Relaxed structures: Fm-3m Pt(111) on Fm-3m La(111)

7 cells of Pt(111) on 4 of La(111), with [3-1-2] along [10-1]; the film is strained by +0.9% and +0.9% in the plane and −1.1% along its normal. The learned potential PET-MAD placed the film on the substrate, for up to three pairs of terminations. DFT then relaxed up to 6 Å on each side of the interface, with the rest of the substrate held and the rest of the film rigid, and the same atoms of each slab alone.

The interface (La16Pt42), relaxed in r2SCAN+rVV10:
58
Lattice="7.4313 0 0 -3.7156 6.4357 0 0 0 35.84" pbc="T T F"
La 1.861 3.208 6.755
La 5.577 3.208 6.755
La 0.003 6.426 6.755
La 3.719 6.426 6.755
La 1.864 1.062 9.55
La 5.58 1.062 9.55
La 0.007 4.279 9.55
La 3.722 4.279 9.55
La -1.372 3.032 12.464
La -3.337 6.159 12.489
La 0.439 6.235 12.61
La 2.254 2.904 12.675
La -0.439 1.595 15.737
La 3.321 1.593 15.741
La -2.238 4.848 15.697
La 1.506 4.785 15.729
Pt 5.59 0.181 17.926
Pt 0.9 0.259 17.878
Pt 5.649 2.926 17.911
Pt 0.907 2.986 17.941
Pt 3.323 4.291 17.933
Pt -0.466 5.266 17.91
Pt 3.257 1.574 18.374
Pt -0.493 3.72 20.317
Pt -2.628 5.545 20.345
Pt 3.786 0 20.44
Pt 6.418 0.973 20.369
Pt 1.578 1.861 20.433
Pt 4.303 2.858 20.439
Pt 2.139 4.652 20.356
Pt 0.011 2.188 22.639
Pt -2.083 4.036 22.638
Pt 0.562 4.924 22.641
Pt 3.211 5.858 22.639
Pt 2.142 0.337 22.653
Pt 4.807 1.264 22.659
Pt 2.678 3.106 22.653
Pt 0.554 0.65 24.864
Pt 3.208 1.569 24.864
Pt 5.862 2.489 24.864
Pt 1.085 3.408 24.864
Pt 3.739 4.327 24.864
Pt -1.039 5.247 24.864
Pt 1.615 6.166 24.864
Pt 3.739 0.037 27.086
Pt 6.392 0.957 27.086
Pt 1.615 1.876 27.086
Pt 4.269 2.796 27.086
Pt -0.508 3.715 27.086
Pt 2.146 4.634 27.086
Pt -2.631 5.554 27.086
Pt 2.143 0.345 29.348
Pt 4.797 1.264 29.348
Pt 0.02 2.184 29.348
Pt 2.674 3.103 29.348
Pt -2.103 4.022 29.348
Pt 0.55 4.942 29.348
Pt 3.205 5.861 29.348

The strained slab of Fm-3m Pt(111) alone (Pt42), relaxed in r2SCAN+rVV10:
42
Lattice="7.4313 0 0 -3.7156 6.4357 0 0 0 25.6" pbc="T T F"
Pt 0.451 0.619 7.205
Pt 3.105 1.538 7.205
Pt 5.759 2.458 7.205
Pt 0.982 3.377 7.205
Pt 3.636 4.296 7.205
Pt -1.141 5.216 7.205
Pt 1.513 6.135 7.205
Pt 3.637 0.003 9.467
Pt 6.291 0.922 9.467
Pt 1.514 1.842 9.467
Pt 4.168 2.761 9.467
Pt -0.609 3.68 9.467
Pt 2.045 4.6 9.467
Pt -2.733 5.519 9.467
Pt 2.045 0.308 11.69
Pt 4.699 1.228 11.69
Pt -0.078 2.147 11.69
Pt 2.575 3.067 11.69
Pt -2.202 3.986 11.69
Pt 0.452 4.905 11.69
Pt 3.106 5.825 11.69
Pt 0.454 0.615 13.91
Pt 3.108 1.534 13.91
Pt 5.762 2.454 13.91
Pt 0.985 3.373 13.91
Pt 3.639 4.293 13.91
Pt -1.138 5.212 13.91
Pt 1.516 6.131 13.91
Pt 3.639 0.003 16.133
Pt 6.293 0.922 16.133
Pt 1.516 1.842 16.133
Pt 4.17 2.761 16.133
Pt -0.607 3.68 16.133
Pt 2.047 4.6 16.133
Pt -2.731 5.519 16.133
Pt 2.043 0.31 18.395
Pt 4.697 1.23 18.395
Pt -0.08 2.149 18.395
Pt 2.574 3.068 18.395
Pt -2.203 3.988 18.395
Pt 0.451 4.907 18.395
Pt 3.105 5.826 18.395
